Relaxed surfaces of AgIn2PdTe4 (I-42m)

Miller indices refer to the conventional cell with roughly a = 6.3 Å, c = 12.7 Å. A slab's termination, or an adsorbate's site, needn't be the most stable one. Unless it was free, the lattice is the bulk crystal's, which may come from another functional.

A (001) slab (2 Ag, 4 In, 2 Pd and 8 Te atoms), relaxed in r2SCAN with the first 8 atoms held:
16
Lattice="6.3036 0 0 0 6.3036 0 0 0 26.0279" pbc="T T F"
In 3.152 0 10.492
In 0 3.152 10.492
Te 1.515 1.515 12.243
Te 4.789 4.789 12.243
Pd 0 0 13.784
Ag 3.152 3.152 13.784
Te 4.789 1.515 15.325
Te 1.515 4.789 15.325
Te 4.713 1.862 8.568
Te 1.862 4.713 8.568
Ag 5.943 5.943 9.501
Pd 2.565 2.565 10.04
In 3.152 0.002 17.141
In 0.002 3.152 17.141
Te 1.638 1.638 18.792
Te 4.689 4.689 18.793

A (001) slab (2 Ag, 4 In, 2 Pd and 8 Te atoms), relaxed in r2SCAN with the first 8 atoms held:
16
Lattice="6.3036 0 0 0 6.3036 0 0 0 26.0279" pbc="T T F"
Te 1.638 1.638 5.986
Te 4.689 4.689 5.985
In 3.152 0.002 7.637
In 0.002 3.152 7.637
Te 4.789 1.515 9.452
Te 1.515 4.789 9.452
Pd 0 0 10.993
Ag 3.152 3.152 10.993
Te 1.515 1.515 12.492
Te 4.812 4.812 12.638
In 6.235 3.095 14.435
In 3.095 6.235 14.435
Pd 2.476 2.476 14.802
Ag 5.934 5.934 15.377
Te 4.618 1.807 16.325
Te 1.807 4.618 16.325

A (001) slab with H added as an adsorbate (2 Ag, 1 H, 4 In, 2 Pd and 8 Te atoms), relaxed in r2SCAN with the first 8 atoms held:
17
Lattice="6.3036 0 0 0 6.3036 0 0 0 26.0279" pbc="T T F"
Te 4.713 1.862 7.318
Te 1.862 4.713 7.318
Ag 5.943 5.943 8.251
Pd 2.565 2.565 8.79
In 3.152 0 9.242
In 0 3.152 9.242
Te 1.515 1.515 10.993
Te 4.789 4.789 10.993
Ag 3.125 3.125 12.57
Pd 6.284 6.283 12.565
Te 4.848 1.58 14.08
Te 1.58 4.849 14.08
In 3.137 0.146 15.828
In 0.145 3.136 15.828
Te 4.766 4.766 17.545
Te 1.699 1.699 17.618
H 5.962 5.961 17.581

A (001) slab with O2H added as an adsorbate (2 Ag, 1 H, 4 In, 2 O, 2 Pd and 8 Te atoms), relaxed in r2SCAN with the first 8 atoms held:
19
Lattice="6.3036 0 0 0 6.3036 0 0 0 26.0279" pbc="T T F"
Te 4.713 1.862 7.318
Te 1.862 4.713 7.318
Ag 5.943 5.943 8.251
Pd 2.565 2.565 8.79
In 3.152 0 9.242
In 0 3.152 9.242
Te 1.515 1.515 10.993
Te 4.789 4.789 10.993
Pd 6.279 6.291 12.516
Ag 3.114 3.091 12.681
Te 4.947 1.569 14.114
Te 1.562 4.931 14.086
In 3.317 0.033 15.847
In 0.049 3.361 15.879
O 0.402 0.509 17.447
Te 1.986 1.988 17.532
Te 4.2 4.207 17.511
O 1.003 5.535 17.792
H 0.64 5.383 18.677

A (001) slab (2 Ag, 4 In, 2 Pd and 8 Te atoms), relaxed in r2SCAN with the first 8 atoms held:
16
Lattice="6.3036 0 0 0 6.3036 0 0 0 26.0279" pbc="T T F"
Te 4.713 1.862 7.318
Te 1.862 4.713 7.318
Ag 5.943 5.943 8.251
Pd 2.565 2.565 8.79
In 3.152 0 9.242
In 0 3.152 9.242
Te 1.515 1.515 10.993
Te 4.789 4.789 10.993
Ag 3.12 3.106 12.622
Pd 6.294 6.286 12.576
Te 4.871 1.572 14.095
Te 1.582 4.861 14.092
In 3.231 0.073 15.908
In 0.084 3.225 15.908
Te 1.684 1.676 17.559
Te 4.733 4.724 17.551
